Relaxed crystal structures

Na5W14O44 (P-1), relaxed in r2SCAN:
{"group": "P-1", "cell": {"a": 7.275, "b": 7.303, "c": 18.585, "alpha": 96.08, "beta": 90.71, "gamma": 119.67}, "sites": [["Na", "1a", 0, 0, 0], ["Na", "2i", 0.1878, 0.344, 0.1612], ["Na", "2i", 0.2994, 0.0484, 0.6136], ["W", "2i", 0.1893, 0.8626, 0.1844], ["W", "2i", 0.2231, 0.4586, 0.3724], ["W", "2i", 0.215, 0.961, 0.4026], ["W", "2i", 0.2796, 0.5477, 0.595], ["W", "2i", 0.29, 0.1275, 0.8197], ["W", "2i", 0.3179, 0.6365, 0.8142], ["W", "2i", 0.3447, 0.6879, 0.0266], ["O", "2i", 0.0147, 0.0503, 0.8485], ["O", "2i", 0.0244, 0.4168, 0.8281], ["O", "2i", 0.0598, 0.6161, 0.6093], ["O", "2i", 0.0663, 0.2585, 0.6091], ["O", "2i", 0.1522, 0.1746, 0.3905], ["O", "2i", 0.1872, 0.9165, 0.2782], ["O", "2i", 0.1996, 0.4135, 0.2799], ["O", "2i", 0.2083, 0.8202, 0.0651], ["O", "2i", 0.2178, 0.4254, 0.0471], ["O", "2i", 0.2315, 0.8391, 0.8261], ["O", "2i", 0.2412, 0.0891, 0.7274], ["O", "2i", 0.2597, 0.5125, 0.5008], ["O", "2i", 0.2491, 0.9959, 0.4952], ["O", "2i", 0.2922, 0.5846, 0.7193], ["O", "2i", 0.3041, 0.7489, 0.3849], ["O", "2i", 0.3357, 0.6846, 0.9314], ["O", "2i", 0.3819, 0.1738, 0.9377], ["O", "2i", 0.3858, 0.42, 0.8332], ["O", "2i", 0.3941, 0.1616, 0.1731], ["O", "2i", 0.4079, 0.8011, 0.1818], ["O", "2i", 0.4863, 0.4682, 0.611], ["O", "2i", 0.4859, 0.8359, 0.6131]]}

CsW3O9 (P6/mmm), relaxed in r2SCAN:
{"group": "P6/mmm", "cell": {"a": 7.407, "c": 3.817}, "sites": [["Cs", "1b", 0, 0, 0.5], ["W", "3f", 0.5, 0, 0], ["O", "3g", 0.5, 0, 0.5], ["O", "6l", 0.2118, 0.4236, 0]]}

WO2 (P21/c), relaxed in r2SCAN:
{"group": "P2_1/c", "cell": {"a": 5.55, "b": 4.91, "c": 5.672, "beta": 120.59}, "sites": [["W", "4e", 0.2288, 0.9929, 0.0146], ["O", "4e", 0.1138, 0.2206, 0.2356], ["O", "4e", 0.3901, 0.6986, 0.2976]]}

TiWO4 (C2/m), relaxed in r2SCAN:
{"group": "C2/m", "cell": {"a": 9.4, "b": 5.784, "c": 4.726, "beta": 92.55}, "sites": [["Ti", "4i", 0.2415, 0, 0.536], ["W", "4g", 0, 0.2833, 0], ["O", "4i", 0.0994, 0, 0.8115], ["O", "4i", 0.3886, 0, 0.2301], ["O", "8j", 0.1474, 0.2398, 0.2999]]}

NbWO4 (P21), relaxed in r2SCAN:
{"group": "P2_1", "cell": {"a": 5.748, "b": 4.89, "c": 5.707, "beta": 121.09}, "sites": [["W", "2a", 0.2354, 0.994, 0.7659], ["Nb", "2a", 0.7712, 0.0182, 0.7327], ["O", "2a", 0.1235, 0.2237, 0.9789], ["O", "2a", 0.8951, 0.7769, 0.5233], ["O", "2a", 0.3996, 0.7089, 0.0478], ["O", "2a", 0.6081, 0.3067, 0.4479]]}

SnW3O9 (Cmcm), relaxed in r2SCAN:
{"group": "Cmcm", "cell": {"a": 7.456, "b": 12.761, "c": 7.69}, "sites": [["Sn", "4c", 0, 0.394, 0.25], ["W", "4a", 0, 0, 0], ["W", "8d", 0.25, 0.25, 0], ["O", "4c", 0, 0.9883, 0.25], ["O", "8f", 0, 0.2942, 0.5199], ["O", "8g", 0.2176, 0.2713, 0.25], ["O", "16h", 0.1791, 0.1083, 0.0153]]}

BaW3O9 (P6/mmm), relaxed in r2SCAN:
{"group": "P6/mmm", "cell": {"a": 7.455, "c": 3.819}, "sites": [["Ba", "1a", 0, 0, 0], ["W", "3f", 0.5, 0, 0], ["O", "3g", 0.5, 0, 0.5], ["O", "6l", 0.2091, 0.4182, 0]]}

PbW3O9 (Cmcm), relaxed in r2SCAN:
{"group": "Cmcm", "cell": {"a": 12.864, "b": 7.429, "c": 7.579}, "sites": [["Pb", "4c", 0, 0.0063, 0.25], ["W", "4c", 0, 0.5022, 0.25], ["W", "8g", 0.2498, 0.2527, 0.25], ["O", "4b", 0, 0.5, 0], ["O", "8d", 0.25, 0.25, 0], ["O", "8g", 0.1047, 0.3144, 0.25], ["O", "8g", 0.2104, 1.0002, 0.25], ["O", "8g", 0.1056, 0.6833, 0.25]]}

BiW3O9 (Cmcm), relaxed in r2SCAN:
{"group": "Cmcm", "cell": {"a": 12.898, "b": 7.444, "c": 7.574}, "sites": [["Bi", "4c", 0, 0.0422, 0.25], ["W", "4c", 0, 0.5035, 0.25], ["W", "8g", 0.251, 0.2492, 0.25], ["O", "4b", 0, 0.5, 0], ["O", "8d", 0.25, 0.25, 0], ["O", "8g", 0.0974, 0.2893, 0.25], ["O", "8g", 0.2085, 0.9949, 0.25], ["O", "8g", 0.1106, 0.665, 0.25]]}

CsW2O6 (Fd-3m), relaxed in PBEsol:
{"group": "Fd-3m", "origin": 2, "cell": {"a": 10.326}, "sites": [["Cs", "8b", 0.375, 0.375, 0.375], ["W", "16c", 0, 0, 0], ["O", "48f", 0.3096, 0.125, 0.125]]}

CsW8O24 (P-4m2), relaxed in r2SCAN:
{"group": "P-4m2", "cell": {"a": 7.263, "c": 10.266}, "sites": [["Cs", "1a", 0, 0, 0], ["W", "4j", 0.2496, 0, 0.6234], ["W", "4k", 0.7498, 0.5, 0.1263], ["O", "2e", 0, 0, 0.3139], ["O", "2f", 0.5, 0.5, 0.8187], ["O", "4h", 0.3166, 0.3166, 0], ["O", "4i", 0.1821, 0.1821, 0.5], ["O", "2g", 0, 0.5, 0.0647], ["O", "2g", 0, 0.5, 0.4286], ["O", "8l", 0.1813, 0.3166, 0.2476]]}

TiW2O6 (P42/mnm), relaxed in r2SCAN:
{"group": "P4_2/mnm", "cell": {"a": 4.805, "c": 8.472}, "sites": [["Ti", "2a", 0, 0, 0], ["W", "4e", 0, 0, 0.3512], ["O", "4f", 0.2767, 0.2767, 0], ["O", "8j", 0.2955, 0.2955, 0.3298]]}

NbW7O24 (P1), relaxed in r2SCAN:
{"group": "P1", "cell": {"a": 7.499, "b": 7.636, "c": 7.796, "alpha": 90.05, "beta": 90.01, "gamma": 89.98}, "sites": [["Nb", "1a", 0.2465, 0.02, 0.275], ["W", "1a", 0.237, 0.5165, 0.2073], ["W", "1a", 0.7368, 0.976, 0.7092], ["W", "1a", 0.7525, 0.4766, 0.7707], ["W", "1a", 0.2355, 0.0272, 0.7679], ["W", "1a", 0.253, 0.5262, 0.7101], ["W", "1a", 0.746, 0.9729, 0.2084], ["W", "1a", 0.7377, 0.4747, 0.2699], ["O", "1a", 0.9902, 0.0086, 0.2217], ["O", "1a", 0.4952, 0.5052, 0.2638], ["O", "1a", 0.9908, 0.9967, 0.7643], ["O", "1a", 0.4965, 0.496, 0.7138], ["O", "1a", 0.9921, 0.4963, 0.2127], ["O", "1a", 0.5047, 0.9979, 0.2649], ["O", "1a", -0.0043, 0.5061, 0.7639], ["O", "1a", 0.4937, 0.0068, 0.7211], ["O", "1a", 0.2525, 0.2665, 0.2548], ["O", "1a", 0.2431, 0.7519, 0.2336], ["O", "1a", 0.7387, 0.7418, 0.7252], ["O", "1a", 0.7494, 0.2429, 0.7527], ["O", "1a", 0.2367, 0.2607, 0.7388], ["O", "1a", 0.2509, 0.7578, 0.7469], ["O", "1a", 0.7529, 0.7399, 0.2447], ["O", "1a", 0.7397, 0.2433, 0.2308], ["O", "1a", 0.2662, 0.0165, -0.0079], ["O", "1a", 0.2195, 0.5197, 0.4873], ["O", "1a", 0.723, 0.9781, 0.9836], ["O", "1a", 0.7698, 0.4789, 0.4931], ["O", "1a", 0.2695, 0.5022, 0.984], ["O", "1a", 0.2243, 1.0005, 0.5061], ["O", "1a", 0.7199, 0.5006, -0.0075], ["O", "1a", 0.7659, 0, 0.4869]]}

NbW3O8 (P1), relaxed in r2SCAN:
{"group": "P1", "cell": {"a": 5.636, "b": 4.909, "c": 5.683, "alpha": 89.99, "beta": 120.75, "gamma": 90.11}, "sites": [["W", "1a", 0.233, 0.991, 0.015], ["Nb", "1a", 0.7597, 0.0134, 0.9748], ["W", "1a", 0.2202, 0.5085, 0.5086], ["W", "1a", 0.7694, 0.4927, 0.4841], ["O", "1a", 0.1134, 0.2186, 0.2311], ["O", "1a", 0.8899, 0.7776, 0.7677], ["O", "1a", 0.1102, 0.2762, 0.7318], ["O", "1a", 0.88, 0.7182, 0.2659], ["O", "1a", 0.3893, 0.7006, 0.2978], ["O", "1a", 0.5981, 0.3112, 0.6941], ["O", "1a", 0.3792, 0.795, 0.7935], ["O", "1a", 0.6023, 0.2, 0.2065]]}

Pb2W5O15 (P4/mbm), relaxed in r2SCAN:
{"group": "P4/mbm", "cell": {"a": 12.34, "c": 3.827}, "sites": [["Pb", "4h", 0.1868, 0.6868, 0.5], ["W", "2d", 0, 0.5, 0], ["W", "8i", 0.071, 0.2046, 0], ["O", "2c", 0, 0.5, 0.5], ["O", "8j", 0.0796, 0.2079, 0.5], ["O", "4g", 0.2739, 0.7739, 0], ["O", "8i", 0.3449, 0.0008, 0], ["O", "8i", 0.1421, 0.0669, 0]]}
